Relaxed structures from a DFT study of an N dangling bond (backed by three Ga) near the interface of Al2SiO5 on GaN(0001)

They can include metastable forms and reference structures, such as a clean host or a free molecule. Learned potentials proposed many of the starting structures, and made any amorphous part.

A reaction's end (Al30Ga75H3N75O76Si15, net moment 1 μB), relaxed in r2SCAN:
274
Lattice="11.4785 0 0 -0.4415 11.47 0 0.5053 -0.5656 23.5528" pbc="T T T"
N 3.585 0.925 0.029
N 7.235 8.603 0.04
N 0.997 10.137 0.037
N 0.469 1.665 0.058
N 2.696 3.965 0.084
N 8.075 5.556 0.075
N 10.285 7.845 0.061
N 9.368 10.88 0.268
Ga 8.439 0.741 0.476
Ga 5.379 1.499 0.497
Ga 7.569 3.738 0.546
Ga 3.639 7.535 0.535
Ga 10.686 3.003 0.646
Ga 4.507 4.519 0.58
Ga 1.418 5.297 0.629
Ga 9.878 6.003 0.609
Ga 6.693 6.826 0.621
Ga 5.851 9.833 0.56
Ga 2.822 10.554 0.589
Ga 2.244 2.196 0.688
Ga 0.587 8.332 0.655
Ga 8.931 9.059 0.722
Ga -0.308 11.385 0.725
N 8.469 0.692 2.48
N 5.396 1.446 2.478
N 7.599 3.741 2.514
N 3.618 7.56 2.533
N 5.849 9.879 2.528
N 2.295 2.193 2.613
N 10.692 2.979 2.592
N 4.511 4.498 2.551
N 1.429 5.294 2.581
N 9.828 6.037 2.568
N 6.723 6.808 2.58
N 0.565 8.332 2.589
N 8.947 9.088 2.648
N 2.761 10.617 2.553
N -0.333 11.38 2.648
Ga 6.713 0.185 3.167
Ga 3.645 0.924 3.196
Ga 8.913 2.471 3.173
Ga 5.835 3.229 3.161
Ga 2.753 3.997 3.195
Ga 11.145 4.766 3.214
Ga 8.047 5.526 3.18
Ga 4.947 6.287 3.171
Ga 1.887 7.06 3.233
Ga 10.28 7.81 3.234
Ga 7.154 8.589 3.207
Ga 4.082 9.338 3.176
Ga 1.012 10.11 3.241
Ga 9.353 10.895 3.216
Ga 0.533 1.705 3.254
N 6.722 0.181 5.13
N 8.926 2.463 5.13
N 5.836 3.229 5.121
N 8.051 5.524 5.139
N 4.949 6.289 5.131
N 4.074 9.35 5.141
N 3.633 0.929 5.155
N 0.541 1.695 5.199
N 2.746 3.987 5.154
N 11.146 4.758 5.16
N 1.872 7.061 5.179
N 10.272 7.827 5.18
N 7.159 8.592 5.159
N 0.993 10.118 5.188
N 9.367 10.889 5.166
Ga 11.575 -0.092 5.829
Ga 8.486 0.688 5.791
Ga 5.394 1.454 5.777
Ga 2.315 2.208 5.813
Ga 10.689 2.977 5.789
Ga 7.6 3.736 5.765
Ga 4.513 4.509 5.771
Ga 1.435 5.27 5.796
Ga 9.82 6.034 5.778
Ga 6.71 6.798 5.768
Ga 3.647 7.566 5.796
Ga 0.56 8.339 5.83
Ga 8.928 9.098 5.793
Ga 5.832 9.866 5.788
Ga 2.76 10.617 5.821
N 8.499 0.686 7.742
N 5.383 1.461 7.725
N 10.698 2.975 7.739
N 7.602 3.731 7.72
N 4.504 4.51 7.724
N 1.437 5.273 7.744
N 9.833 6.036 7.721
N 6.706 6.795 7.719
N 3.647 7.562 7.742
N 8.932 9.092 7.748
N 5.827 9.868 7.742
N 11.568 -0.098 7.795
N 2.307 2.202 7.783
N 0.57 8.355 7.783
N 2.75 10.613 7.786
Ga 6.718 0.195 8.343
Ga 8.053 5.532 8.309
Ga 3.643 0.92 8.412
Ga 0.524 1.694 8.395
Ga 8.937 2.472 8.374
Ga 5.823 3.247 8.362
Ga 2.754 4.003 8.393
Ga 11.154 4.758 8.36
Ga 4.946 6.279 8.401
Ga 1.892 7.056 8.393
Ga 10.275 7.822 8.365
Ga 7.156 8.579 8.361
Ga 4.072 9.325 8.428
Ga 9.35 10.865 8.426
Ga 0.992 10.136 8.474
N 8.074 5.547 10.236
N 6.712 0.225 10.267
N 8.948 2.488 10.336
N 5.814 3.264 10.309
N 11.168 4.753 10.312
N 1.898 7.052 10.326
N 10.307 7.811 10.303
N 7.144 8.567 10.301
N 3.639 0.912 10.383
N 0.503 1.69 10.36
N 2.742 4.003 10.364
N 4.938 6.258 10.36
N 4.071 9.296 10.381
N 9.309 10.854 10.407
N 0.98 10.168 10.491
Ga 5.404 1.464 10.937
Ga 2.288 2.202 10.887
Ga 7.598 3.793 10.852
Ga 9.831 6.038 10.856
Ga 6.717 6.777 10.89
Ga 0.583 8.319 10.947
Ga 5.845 9.882 10.896
Ga 8.439 0.711 10.964
Ga 10.698 3.004 10.979
Ga 4.501 4.506 11.047
Ga 1.434 5.298 10.963
Ga 8.909 9.015 11.009
Ga 11.487 -0.067 11.052
Ga 3.641 7.522 11.117
Ga 2.817 10.588 11.118
H 9.017 8.649 12.488
O 6.014 10.35 12.605
O 2.233 2.09 12.749
O 7.571 3.831 12.701
O 9.791 5.676 12.703
O 6.837 6.407 12.678
O 8.348 1.086 12.833
O 5.454 1.816 12.797
O 0.96 8.179 12.758
O 11.087 0.372 12.906
O 11.099 3.157 12.887
O 4.16 4.163 12.917
O 1.186 5.453 12.866
O 3.57 7.077 12.896
O 3.309 10.431 12.885
Al 7.111 2.262 13.409
Al 0.615 1.778 13.517
Al 11.139 4.833 13.491
Al 8.189 5.431 13.506
Al 3.866 2.24 13.604
Al 2.153 6.658 13.794
Al 9.505 0.184 13.886
O 8.138 10.094 14.015
Si 6.45 10.082 14.095
Si 0.551 8.824 14.186
Al 6.349 7.046 14.282
O 1.332 10.21 14.439
Si 2.873 10.794 14.379
Si 4.278 4.765 14.45
O 10.492 8.889 14.477
O 3.462 0.893 14.645
O 8.125 7.038 14.617
O 5.937 8.654 14.624
O 5.561 5.6 14.849
O 8.752 4.48 14.879
Al 8.834 8.635 14.851
O 7.11 2.407 15.08
O 4.088 3.251 15.137
O 2.949 5.514 15.103
O 1.156 7.544 15.085
O 6.473 -0.274 15.155
O 0.787 1.731 15.19
O 11.193 5.248 15.268
O 9.726 0.756 15.467
O 3.553 10.277 15.842
Si 9.761 4.759 16.032
Al 0.096 6.759 16.436
O 8.624 9.232 16.425
Al 5.613 -0.369 16.647
Al 1.063 0.832 16.577
Si 6.675 2.446 16.576
O 5.308 1.527 16.84
Al 3.631 2.406 16.751
O 10.103 3.372 16.859
O 0.76 10.585 16.875
Al 9.494 1.371 17.012
O 1.769 3.519 16.973
Al 2.778 5.051 16.968
O 9.694 6.118 16.958
O 6.61 3.9 17.22
O 2.69 0.985 17.302
O 1.462 6.188 17.421
O 11.155 8.156 17.402
Al 2.656 10.643 17.391
O 7.776 1.612 17.525
Al 11.712 3.249 17.708
O 4.009 3.893 17.748
O 3.891 6.619 17.689
O 6.709 6.794 17.726
Si 8.143 9.708 17.834
O 6.53 10.138 17.754
O 11.307 1.396 17.885
Si 0.389 9.43 17.971
O 9.365 -0.275 18.234
Al 8.429 6.745 18.227
O 2.025 9.062 18.192
O 4.21 10.814 18.213
Al 2.413 7.333 18.447
Si 5.32 6.908 18.519
Al 5.563 4.089 18.593
O 8.436 8.453 18.831
O 11.312 4.112 19.164
Al 5.441 10.072 19.216
O 11.244 10.198 19.211
Al 10.746 0.149 19.261
O 8.818 5.317 19.271
O 4.965 8.312 19.276
Al 7.536 1.728 19.382
O 9.157 2.551 19.447
O 5.384 5.593 19.547
O 6.196 2.818 19.635
Si 9.753 4.098 19.662
O 7.091 0.078 19.958
O 2.069 6.961 20.049
O 10.681 0.912 20.9
O 5.349 10.029 21.081
O 1.751 -0.368 21.298
O 7.66 1.969 21.341
O 1.413 2.566 21.307
O 10.115 3.821 21.291
O 2.329 4.725 21.305
O 9.389 7.294 21.297
O 6.36 7.499 21.342
O 4.607 2.605 21.414
O 0.238 8.645 21.448
O 2.929 9.044 21.361
O 8.045 9.865 21.353
Al 9.433 2.145 21.531
Si 6.237 2.932 21.511
O 6.696 4.475 21.497
Al 5.673 5.877 21.501
O 0.285 6.025 21.47
Si 2.42 6.354 21.493
O 4.054 6.68 21.501
Al 4.61 8.438 21.523
Si 6.756 10.806 21.476
Al 0.46 4.232 21.566
Al 7.939 8.148 21.69
Al 0.825 0.986 21.755
Al 3.048 3.202 21.79
Si 1.519 9.594 21.811
Si 10.874 7.319 21.854
H 4.04 0.36 22.561
H 8.545 5.004 22.607
N 7.17 -0.338 23.252
N 9.465 1.94 23.426
N 6.313 2.693 23.418
N 2.316 6.523 23.37
N 11.693 4.168 23.511
N 5.474 5.716 23.527
N 4.632 8.738 23.492

A reaction's end (Al30Ga75H5N75O76Si15, net moment 1 μB), relaxed in HSE06 under constraints:
276
Lattice="11.4785 0 0 -0.4415 11.47 0 0.5053 -0.5656 23.5528" pbc="T T T"
N 3.582 0.921 0.042
N 0.997 10.13 0.049
N 0.466 1.654 0.059
N 2.699 3.957 0.102
N 8.077 5.551 0.084
N 10.29 7.838 0.068
N 7.236 8.595 0.054
N 9.357 10.879 0.327
Ga 8.426 0.748 0.492
Ga 5.374 1.498 0.507
Ga 7.572 3.733 0.549
Ga 3.639 7.531 0.539
Ga 10.684 2.99 0.649
Ga 4.51 4.511 0.589
Ga 1.422 5.291 0.636
Ga 9.879 5.995 0.619
Ga 6.692 6.817 0.632
Ga 5.853 9.83 0.567
Ga 2.824 10.55 0.601
Ga 2.239 2.189 0.697
Ga 0.59 8.325 0.663
Ga 8.932 9.045 0.737
Ga -0.307 11.381 0.741
N 8.462 0.694 2.491
N 5.394 1.443 2.486
N 7.6 3.738 2.518
N 3.618 7.557 2.537
N 5.85 9.877 2.533
N 2.292 2.189 2.62
N 10.69 2.972 2.595
N 4.512 4.494 2.559
N 1.429 5.291 2.587
N 9.829 6.033 2.575
N 6.723 6.804 2.588
N 0.564 8.328 2.596
N 2.761 10.613 2.562
N 8.947 9.081 2.659
N -0.329 11.377 2.661
Ga 6.71 0.183 3.175
Ga 3.643 0.921 3.201
Ga 8.911 2.468 3.18
Ga 5.835 3.226 3.166
Ga 2.753 3.993 3.198
Ga 11.145 4.76 3.216
Ga 8.047 5.522 3.185
Ga 4.946 6.284 3.175
Ga 1.887 7.057 3.236
Ga 10.28 7.806 3.242
Ga 7.153 8.586 3.214
Ga 4.083 9.335 3.18
Ga 1.012 10.107 3.248
Ga 9.352 10.892 3.215
Ga 0.531 1.701 3.262
N 6.719 0.18 5.136
N 8.925 2.462 5.135
N 5.835 3.228 5.125
N 8.049 5.522 5.143
N 4.948 6.288 5.134
N 4.074 9.348 5.144
N 3.632 0.928 5.159
N 0.54 1.695 5.204
N 2.745 3.986 5.156
N 11.145 4.756 5.161
N 1.871 7.059 5.181
N 10.272 7.824 5.185
N 7.156 8.591 5.164
N 0.992 10.116 5.193
N 9.365 10.888 5.167
Ga 11.573 -0.094 5.828
Ga 8.484 0.687 5.791
Ga 5.393 1.453 5.779
Ga 2.314 2.207 5.814
Ga 10.688 2.976 5.79
Ga 7.598 3.735 5.767
Ga 4.512 4.508 5.771
Ga 1.434 5.268 5.794
Ga 9.819 6.032 5.778
Ga 6.709 6.797 5.769
Ga 3.645 7.565 5.796
Ga 0.559 8.337 5.831
Ga 8.926 9.098 5.793
Ga 5.83 9.864 5.791
Ga 2.759 10.616 5.822
N 8.495 0.687 7.741
N 5.381 1.461 7.726
N 10.695 2.976 7.739
N 7.6 3.732 7.719
N 4.503 4.51 7.723
N 1.435 5.273 7.741
N 9.83 6.036 7.72
N 6.704 6.796 7.719
N 3.645 7.562 7.742
N 8.93 9.094 7.747
N 5.825 9.868 7.743
N 11.566 -0.097 7.793
N 2.306 2.203 7.781
N 0.568 8.356 7.781
N 2.748 10.614 7.786
Ga 6.715 0.195 8.342
Ga 8.05 5.532 8.305
Ga 3.641 0.921 8.408
Ga 0.522 1.695 8.389
Ga 8.934 2.473 8.371
Ga 5.821 3.247 8.36
Ga 2.752 4.004 8.389
Ga 11.152 4.759 8.355
Ga 4.944 6.279 8.397
Ga 1.889 7.056 8.386
Ga 10.273 7.823 8.359
Ga 7.154 8.58 8.358
Ga 4.069 9.326 8.425
Ga 9.348 10.867 8.42
Ga 0.989 10.137 8.469
N 8.072 5.547 10.23
N 6.708 0.228 10.266
N 8.948 2.492 10.331
N 5.813 3.266 10.306
N 11.166 4.756 10.304
N 1.893 7.054 10.318
N 10.305 7.812 10.296
N 7.14 8.569 10.297
N 3.638 0.916 10.377
N 0.502 1.694 10.353
N 2.739 4.005 10.357
N 4.938 6.258 10.356
N 4.068 9.298 10.377
N 9.306 10.86 10.399
N 0.975 10.171 10.483
Ga 7.597 3.794 10.848
Ga 9.829 6.04 10.845
Ga 5.402 1.468 10.934
Ga 2.286 2.205 10.88
Ga 6.717 6.778 10.883
Ga 0.579 8.322 10.939
Ga 5.842 9.884 10.894
Ga 11.483 -0.061 11.04
Ga 8.436 0.717 10.956
Ga 10.699 3.007 10.97
Ga 4.497 4.506 11.039
Ga 1.43 5.301 10.955
Ga 8.908 9.019 10.995
Ga 3.635 7.521 11.105
Ga 2.812 10.592 11.107
H 9.023 8.661 12.48
O 6 10.345 12.606
O 2.23 2.096 12.741
O 7.57 3.834 12.696
O 9.791 5.675 12.69
O 6.847 6.412 12.669
O 0.952 8.185 12.75
O 8.338 1.093 12.824
O 5.451 1.827 12.793
O 11.08 0.385 12.892
O 11.103 3.164 12.875
O 4.155 4.165 12.91
O 1.179 5.458 12.855
O 3.556 7.075 12.881
O 3.288 10.451 12.876
Al 7.106 2.27 13.409
Al 0.612 1.784 13.505
Al 11.135 4.837 13.481
Al 8.193 5.436 13.494
Al 3.86 2.246 13.598
Al 2.147 6.657 13.783
Al 9.498 0.195 13.874
O 8.139 10.102 13.995
Si 6.453 10.082 14.089
Si 0.548 8.821 14.178
Al 6.359 7.047 14.272
Si 4.275 4.77 14.439
O 1.331 10.203 14.441
Si 2.864 10.804 14.371
O 10.492 8.886 14.471
O 3.45 0.901 14.638
O 8.13 7.044 14.607
O 5.952 8.652 14.614
O 5.557 5.607 14.827
Al 8.831 8.644 14.84
O 8.759 4.492 14.868
O 7.107 2.41 15.081
O 4.089 3.258 15.129
O 2.952 5.517 15.094
O 1.152 7.54 15.071
O 6.48 -0.284 15.159
O 0.779 1.724 15.177
O 11.194 5.255 15.257
O 9.714 0.768 15.45
O 3.552 10.288 15.828
Si 9.766 4.769 16.019
Al 0.103 6.764 16.429
O 8.612 9.258 16.405
Al 5.613 -0.37 16.642
Al 1.076 0.837 16.562
Si 6.672 2.444 16.576
Al 3.634 2.409 16.74
O 5.309 1.524 16.834
O 10.102 3.378 16.838
O 9.702 6.121 16.948
O 0.779 10.592 16.876
Al 9.487 1.375 16.995
O 1.77 3.519 16.953
Al 2.779 5.049 16.958
O 6.595 3.892 17.226
O 2.696 0.991 17.294
O 1.47 6.193 17.411
O 11.169 8.165 17.391
Al 2.659 10.645 17.377
O 7.776 1.62 17.527
Al 11.709 3.251 17.676
O 4.002 3.891 17.744
O 3.899 6.619 17.697
O 6.716 6.782 17.751
Si 8.147 9.715 17.824
O 6.536 10.143 17.768
O 11.306 1.401 17.855
Si 0.402 9.435 17.966
O 9.368 -0.266 18.227
Al 8.441 6.746 18.224
O 2.029 9.06 18.191
O 4.212 10.803 18.197
Al 2.418 7.327 18.45
Si 5.324 6.901 18.532
Al 5.551 4.086 18.597
O 8.461 8.455 18.802
O 11.316 4.099 19.135
Al 10.76 0.178 19.229
Al 5.435 10.069 19.216
O 11.251 10.219 19.194
O 8.851 5.336 19.275
O 4.978 8.307 19.285
Al 7.53 1.739 19.387
O 9.143 2.574 19.447
O 6.189 2.825 19.646
O 5.375 5.586 19.556
Si 9.772 4.104 19.653
O 7.059 0.097 19.973
O 2.086 6.933 20.048
O 10.71 0.984 20.849
O 5.301 10.043 21.078
O 1.743 -0.395 21.313
O 7.664 1.98 21.343
O 1.435 2.558 21.329
O 10.136 3.826 21.281
O 2.334 4.716 21.331
O 9.409 7.336 21.311
O 7.944 9.829 21.329
O 4.615 2.606 21.43
O 6.351 7.485 21.361
O 0.337 8.555 21.437
O 2.95 9.032 21.375
Al 9.439 2.163 21.517
Si 6.241 2.934 21.517
O 6.693 4.476 21.51
Al 5.664 5.867 21.517
O 0.288 5.996 21.479
Si 2.421 6.346 21.502
O 4.053 6.673 21.519
Al 4.62 8.429 21.533
H 10.49 9.998 21.507
Si 6.703 10.809 21.479
Al 0.473 4.214 21.595
Al 7.926 8.131 21.71
Al 0.831 0.978 21.752
Al 3.059 3.199 21.81
Si 1.548 9.575 21.829
H 9.913 10.346 21.827
Si 10.893 7.293 21.866
H 4.039 0.356 22.576
H 8.542 4.998 22.619
N 7.16 -0.338 23.256
N 9.466 1.935 23.419
N 6.317 2.689 23.425
N 2.315 6.516 23.378
N 11.694 4.158 23.529
N 5.474 5.71 23.541
N 4.635 8.735 23.505

A reaction's end (Al30Ga75H5N75O76Si15, net moment 1 μB), relaxed in HSE06:
276
Lattice="11.4785 0 0 -0.4415 11.47 0 0.5053 -0.5656 23.5528" pbc="T T T"
N 3.557 0.919 0.04
N 0.435 1.665 0.075
N 2.657 3.962 0.082
N 8.029 5.544 0.103
N 10.253 7.835 0.084
N 7.199 8.567 0.094
N 0.967 10.131 0.062
N 9.35 10.859 0.102
Ga 8.443 0.732 0.515
Ga 5.347 1.491 0.515
Ga 3.593 7.523 0.529
Ga 10.655 3.016 0.638
Ga 7.529 3.724 0.57
Ga 4.46 4.504 0.591
Ga 1.373 5.293 0.611
Ga 9.845 5.983 0.611
Ga 5.807 9.808 0.583
Ga 2.79 10.55 0.6
Ga 2.209 2.193 0.691
Ga 6.641 6.785 0.663
Ga 0.562 8.322 0.669
Ga 8.911 9.066 0.745
Ga -0.354 11.383 0.734
N 8.448 0.682 2.486
N 5.376 1.438 2.485
N 7.57 3.734 2.53
N 3.593 7.558 2.528
N 5.824 9.875 2.533
N 2.271 2.189 2.614
N 10.666 2.98 2.589
N 4.483 4.493 2.558
N 1.402 5.292 2.571
N 9.801 6.033 2.57
N 6.692 6.799 2.603
N 0.539 8.33 2.596
N 2.738 10.614 2.558
N -0.366 11.377 2.645
N 8.922 9.094 2.651
Ga 6.695 0.182 3.176
Ga 3.621 0.922 3.199
Ga 0.506 1.703 3.248
Ga 8.891 2.466 3.176
Ga 5.807 3.225 3.17
Ga 2.722 3.995 3.193
Ga 11.122 4.764 3.211
Ga 8.025 5.518 3.19
Ga 4.913 6.282 3.181
Ga 1.862 7.055 3.228
Ga 10.254 7.808 3.234
Ga 7.132 8.585 3.213
Ga 4.055 9.333 3.181
Ga 0.985 10.112 3.239
Ga 9.331 10.894 3.231
N 6.709 0.181 5.131
N 8.912 2.462 5.128
N 5.819 3.23 5.123
N 2.729 3.989 5.149
N 8.035 5.523 5.142
N 4.93 6.289 5.134
N 4.06 9.351 5.139
N 3.62 0.932 5.153
N 0.526 1.697 5.191
N 11.132 4.759 5.154
N 1.857 7.062 5.171
N 10.256 7.829 5.176
N 7.143 8.593 5.158
N 0.978 10.123 5.182
N 9.352 10.891 5.17
Ga 11.563 -0.087 5.825
Ga 8.473 0.691 5.793
Ga 5.381 1.455 5.776
Ga 2.299 2.211 5.807
Ga 10.676 2.978 5.783
Ga 7.586 3.734 5.763
Ga 4.496 4.508 5.769
Ga 1.42 5.272 5.787
Ga 9.807 6.035 5.771
Ga 6.695 6.798 5.764
Ga 3.63 7.569 5.793
Ga 0.546 8.342 5.818
Ga 8.913 9.1 5.791
Ga 5.817 9.867 5.788
Ga 2.746 10.62 5.815
N 8.496 0.692 7.738
N 5.382 1.467 7.719
N 10.693 2.981 7.729
N 7.598 3.733 7.712
N 4.499 4.514 7.718
N 1.433 5.279 7.73
N 9.828 6.041 7.708
N 6.7 6.801 7.71
N 3.64 7.57 7.734
N 8.925 9.1 7.739
N 5.821 9.873 7.738
N 11.563 -0.088 7.785
N 2.304 2.209 7.774
N 0.566 8.364 7.766
N 2.749 10.621 7.774
Ga 6.716 0.201 8.337
Ga 11.151 4.763 8.345
Ga 8.049 5.535 8.293
Ga 10.271 7.829 8.342
Ga 3.643 0.928 8.401
Ga 0.521 1.704 8.386
Ga 8.935 2.478 8.371
Ga 5.821 3.253 8.355
Ga 2.748 4.012 8.384
Ga 4.939 6.285 8.386
Ga 1.885 7.061 8.377
Ga 7.151 8.584 8.351
Ga 4.066 9.333 8.422
Ga 9.349 10.872 8.418
Ga 0.99 10.147 8.454
N 8.079 5.549 10.213
N 6.723 0.234 10.256
N 0.513 1.707 10.347
N 8.958 2.497 10.329
N 5.822 3.277 10.3
N 11.174 4.761 10.288
N 4.939 6.268 10.338
N 1.896 7.062 10.306
N 10.312 7.821 10.271
N 7.146 8.574 10.289
N 3.657 0.926 10.366
N 2.743 4.019 10.351
N 4.074 9.306 10.375
N 9.32 10.861 10.397
N 0.988 10.19 10.456
Ga 7.606 3.8 10.847
Ga 9.838 6.048 10.82
Ga 5.424 1.477 10.927
Ga 2.302 2.214 10.865
Ga 6.722 6.779 10.861
Ga 0.583 8.341 10.909
Ga 5.85 9.892 10.887
Ga 11.5 -0.05 11.032
Ga 8.452 0.718 10.955
Ga 10.71 3.02 10.976
Ga 4.504 4.519 11.026
Ga 1.43 5.313 10.955
Ga 8.917 9.019 10.982
Ga 3.636 7.526 11.094
Ga 2.819 10.606 11.1
H 9.043 8.616 12.458
O 6.838 6.374 12.636
O 6.051 10.372 12.589
O 2.283 2.086 12.72
O 7.607 3.826 12.697
O 9.803 5.687 12.652
O 0.976 8.269 12.699
O 8.392 1.083 12.822
O 5.512 1.836 12.787
O 11.126 0.395 12.883
O 11.138 3.187 12.872
O 4.18 4.176 12.898
O 1.176 5.484 12.853
O 3.581 7.065 12.869
O 3.313 10.5 12.868
Al 7.169 2.26 13.419
Al 0.658 1.804 13.496
Al 11.123 4.865 13.5
Al 8.22 5.43 13.474
Al 3.912 2.255 13.562
Al 2.201 6.619 13.794
Al 9.555 0.183 13.869
O 8.202 10.078 13.962
Si 0.616 8.857 14.147
Si 6.516 10.073 14.062
Al 6.375 7.045 14.224
Si 4.322 4.768 14.433
Si 2.911 10.838 14.375
O 8.147 7.031 14.536
O 10.558 8.855 14.478
O 1.383 10.234 14.468
O 5.969 8.65 14.559
O 3.562 0.932 14.652
O 8.874 4.523 14.837
O 5.588 5.621 14.831
Al 8.889 8.604 14.783
O 1.268 7.59 15.022
O 0.906 1.766 15.142
O 7.27 2.395 15.093
O 4.211 3.245 15.09
O 2.973 5.468 15.09
O 6.578 -0.306 15.155
O 11.204 5.414 15.242
O 9.778 0.697 15.462
O 3.622 10.321 15.824
Si 9.788 4.926 16.045
Al 0.163 6.879 16.355
O 8.542 9.132 16.357
Si 6.894 2.398 16.601
Al 5.246 11.059 16.621
Al 1.175 1.085 16.652
Al 3.915 2.344 16.652
O 5.513 1.48 16.831
O 9.643 6.308 16.908
O 0.867 10.785 16.936
O 10.098 3.706 17.032
Al 2.735 5.015 16.972
Al 9.653 1.056 17.093
O 1.648 3.614 17.081
O 11.223 8.317 17.242
O 2.852 1.099 17.286
O 6.726 3.828 17.278
O 1.468 6.261 17.381
Al 2.713 10.736 17.359
O 7.959 1.554 17.58
O 4.066 3.859 17.643
O 3.885 6.587 17.705
O 11.296 1.548 17.763
Al 11.62 3.346 17.826
O 6.69 6.767 17.76
Si 8.144 9.615 17.775
O 6.553 10.096 17.758
Si 0.489 9.527 17.897
O 2.103 9.099 18.1
Al 8.419 6.735 18.206
O 4.269 10.824 18.195
O 9.035 11.02 18.197
Al 2.421 7.366 18.419
Si 5.297 6.855 18.537
Al 5.58 4.038 18.572
O 8.45 8.427 18.827
Al 5.44 10.006 19.188
O 11.388 10.138 19.232
O 8.833 5.364 19.288
O 4.955 8.271 19.293
Al 7.553 1.721 19.415
O 11.323 4.105 19.41
O 5.353 5.532 19.549
O 9.113 2.595 19.596
O 6.166 2.756 19.643
Al 10.487 -0.427 19.708
Si 9.706 4.131 19.75
O 7.214 0.019 19.985
O 2.045 6.998 20.023
H 8.776 10.031 20.748
O 10.617 0.874 21.005
O 5.311 10.025 21.055
O 1.7 -0.368 21.348
O 1.385 2.562 21.312
O 2.293 4.722 21.27
O 9.375 7.297 21.331
O 7.585 1.915 21.393
O 4.563 2.599 21.424
O 10.009 3.884 21.395
O 6.296 7.441 21.362
O 2.89 9.054 21.374
O 7.922 9.722 21.414
Si 6.189 2.903 21.53
Al 0.414 4.226 21.46
O 6.645 4.446 21.503
Al 5.589 5.825 21.513
O 0.319 6.064 21.487
Si 2.337 6.352 21.469
O 3.99 6.666 21.496
Al 4.553 8.417 21.525
O 0.181 8.673 21.497
Si 6.669 10.82 21.51
Al 9.376 2.171 21.554
Al 0.79 1.004 21.77
Al 3.003 3.207 21.789
Al 7.866 7.965 21.793
Si 1.488 9.599 21.843
Si 10.863 7.321 21.892
H 4.007 0.363 22.575
H 8.502 4.969 22.638
H 9.923 10.221 22.642
N 7.148 -0.363 23.256
N 6.27 2.682 23.439
N 2.28 6.52 23.367
N 9.419 1.936 23.454
N 11.66 4.171 23.484
N 5.429 5.699 23.534
N 4.599 8.731 23.488
